Relaxed surfaces of CaHgGe (Pnma)

Miller indices refer to the conventional cell with roughly a = 7.4 Å, b = 4.6 Å, c = 8.1 Å. A slab's termination, or an adsorbate's site, needn't be the most stable one. Unless it was free, the lattice is the bulk crystal's, which may come from another functional.

A (101) slab (8 Ca, 8 Ge and 8 Hg atoms), relaxed in r2SCAN+rVV10:
24
Lattice="4.4768 0 0 0 11.0753 0 0 0 24.2356" pbc="T T F"
Hg 3.358 5.594 7.641
Ge 1.119 11.074 7.724
Ca 3.358 2.131 7.759
Ca 1.119 7.756 7.773
Ge 1.119 4.21 8.688
Hg 3.358 10.016 8.651
Hg 1.119 1.762 9.981
Ge 3.358 7.786 10.167
Hg 1.119 6.319 10.551
Ca 3.358 4.12 10.929
Ca 1.119 9.775 11.034
Ge 3.358 0.958 11.259
Ge 1.119 5.077 12.977
Ca 3.358 7.336 13.202
Ca 1.119 1.915 13.307
Hg 3.358 10.791 13.684
Ge 1.119 9.324 14.069
Hg 3.358 4.273 14.255
Ge 3.358 1.825 15.547
Hg 1.119 7.094 15.585
Ca 1.119 3.904 16.477
Ge 3.358 6.036 16.512
Ca 3.358 9.355 16.463
Hg 1.119 0.441 16.595

A (101) slab (8 Ca, 8 Ge and 8 Hg atoms), relaxed in r2SCAN+rVV10 with the first 12 atoms held:
24
Lattice="4.4768 0 0 0 11.0753 0 0 0 24.9955" pbc="T T F"
Ge 1.119 4.996 10.648
Ca 3.358 7.31 10.75
Ca 1.119 1.9 10.889
Hg 3.358 10.668 11.145
Ge 1.119 9.281 11.792
Hg 3.358 4.227 11.97
Hg 1.119 6.848 13.025
Ge 3.358 1.794 13.203
Hg 1.119 0.408 13.85
Ca 3.358 9.175 14.106
Ca 1.119 3.765 14.246
Ge 3.358 6.079 14.348
Ge 3.358 7.674 7.657
Hg 1.119 2.251 7.879
Ca 3.358 4.329 8.423
Ca 1.119 9.872 8.383
Hg 1.119 6.691 8.485
Ge 3.358 0.949 8.729
Ge 1.119 10.127 16.267
Hg 3.358 4.384 16.51
Ca 3.358 1.204 16.613
Ca 1.119 6.746 16.573
Hg 3.358 8.825 17.116
Ge 1.119 3.402 17.338

A (210) slab (16 Ca, 16 Ge and 16 Hg atoms), relaxed in r2SCAN+rVV10:
48
Lattice="8.1756 0 0 0 11.6616 0 0 0 25.2691" pbc="T T F"
Ge 7.322 2.77 7.419
Ge 4.941 8.601 7.419
Ca 5.678 5.624 7.664
Ca 6.585 11.454 7.664
Hg 4.83 2.501 8.257
Hg 7.434 8.331 8.257
Hg 0.499 4.656 8.622
Hg 3.589 10.487 8.622
Ca 1.63 1.634 8.88
Ca 2.458 7.465 8.88
Ge 3.143 4.43 9.002
Ge 0.945 10.261 9.002
Ge 4.89 0.45 10.343
Ge 7.374 6.281 10.343
Ca 6.643 3.216 10.681
Ca 5.62 9.046 10.681
Hg 4.694 5.797 10.841
Hg 7.569 11.628 10.841
Hg 3.498 2.512 11.408
Hg 0.59 8.342 11.408
Ca 1.623 5.051 11.853
Ca 2.465 10.882 11.853
Ge 0.892 1.891 12.065
Ge 3.195 7.722 12.065
Ge 4.98 3.94 13.205
Ge 7.283 9.771 13.205
Ca 5.711 0.78 13.416
Ca 6.553 6.611 13.416
Hg 7.586 3.319 13.861
Hg 4.678 9.15 13.861
Hg 0.606 0.033 14.428
Hg 3.482 5.864 14.428
Ca 2.556 2.615 14.588
Ca 1.532 8.446 14.588
Ge 0.802 5.381 14.926
Ge 3.286 11.212 14.926
Ge 7.23 1.401 16.267
Ge 5.033 7.231 16.267
Ca 5.717 4.197 16.39
Ca 6.546 10.027 16.39
Hg 4.586 1.175 16.647
Hg 7.677 7.006 16.647
Hg 0.742 3.33 17.012
Hg 3.346 9.161 17.012
Ca 1.591 0.207 17.605
Ca 2.497 6.038 17.605
Ge 3.234 3.061 17.85
Ge 0.854 8.892 17.85

A (112) slab (16 Ca, 16 Ge and 16 Hg atoms), relaxed in r2SCAN+rVV10:
48
Lattice="8.7101 0 0 -4.108 11.2174 0 0 0 24.9513" pbc="T T F"
Ge 5.152 8.368 7.529
Ge 5.732 0.142 7.698
Hg 7.334 2.234 7.815
Ca -1.289 10.373 7.836
Hg 4.13 5.943 7.924
Ca 0.846 4.66 7.995
Hg -1.139 7.249 8.364
Ge 1.228 1.716 8.62
Ca 2.006 8.416 8.6
Ca 4.149 2.72 8.66
Ge 6.536 4.765 8.76
Hg 4.286 10.574 8.856
Ge 2.664 5.796 10.289
Hg 0.857 11.161 10.268
Ge -0.597 8.886 10.585
Ca 5.135 7.791 10.71
Ca 7.294 2.004 10.835
Hg 1.728 3.269 10.826
Hg 5.183 4.644 11.158
Ca 1.78 0.156 11.482
Ca -0.396 5.808 11.454
Ge 3.443 10.263 11.587
Ge 4.31 2.098 11.821
Hg 1.913 7.99 11.793
Ge 0.292 3.161 13.13
Hg -1.419 8.486 13.158
Ge 5.761 6.213 13.365
Ca 2.822 5.102 13.47
Ca 0.89 10.668 13.497
Hg 8.129 0.615 13.793
Hg 2.874 1.99 14.125
Ca 6.018 3.255 14.116
Ca 4.069 8.685 14.241
Ge 1.091 7.59 14.366
Hg -0.363 5.315 14.683
Ge -2.17 10.68 14.662
Hg 4.918 5.902 16.095
Ge 6.776 0.493 16.192
Ca 0.454 2.539 16.291
Ge 3.374 3.542 16.331
Ca -1.512 8.06 16.351
Hg 1.633 9.228 16.587
Ca 3.756 0.599 16.956
Hg -3.636 10.533 17.027
Hg 5.978 3.025 17.136
Ca 1.783 6.103 17.115
Ge -1.13 5.117 17.253
Ge 4.053 8.108 17.422

A (100) slab (8 Ca, 8 Ge and 8 Hg atoms), relaxed in r2SCAN+rVV10:
24
Lattice="4.4768 0 0 0 8.1756 0 0 0 29.7745" pbc="T T F"
Ca 1.119 1.691 7.685
Ge 3.358 3.258 8.8
Hg 1.119 4.758 8.965
Ge 1.119 7.394 9.384
Hg 3.358 0.633 9.764
Ca 3.358 5.774 10.972
Ca 1.119 2.414 11.27
Hg 1.119 7.609 12.409
Ge 3.358 0.904 12.947
Ge 1.119 4.933 12.98
Hg 3.358 3.531 13.64
Ca 3.358 6.584 14.744
Ca 1.119 1.591 15.03
Hg 1.119 4.645 16.135
Ge 3.358 3.242 16.795
Ge 1.119 7.272 16.828
Hg 3.358 0.567 17.365
Ca 3.358 5.761 18.505
Ca 1.119 2.402 18.802
Hg 1.119 7.542 20.011
Ge 3.358 0.781 20.391
Hg 3.358 3.418 20.81
Ge 1.119 4.918 20.975
Ca 3.358 6.485 22.089
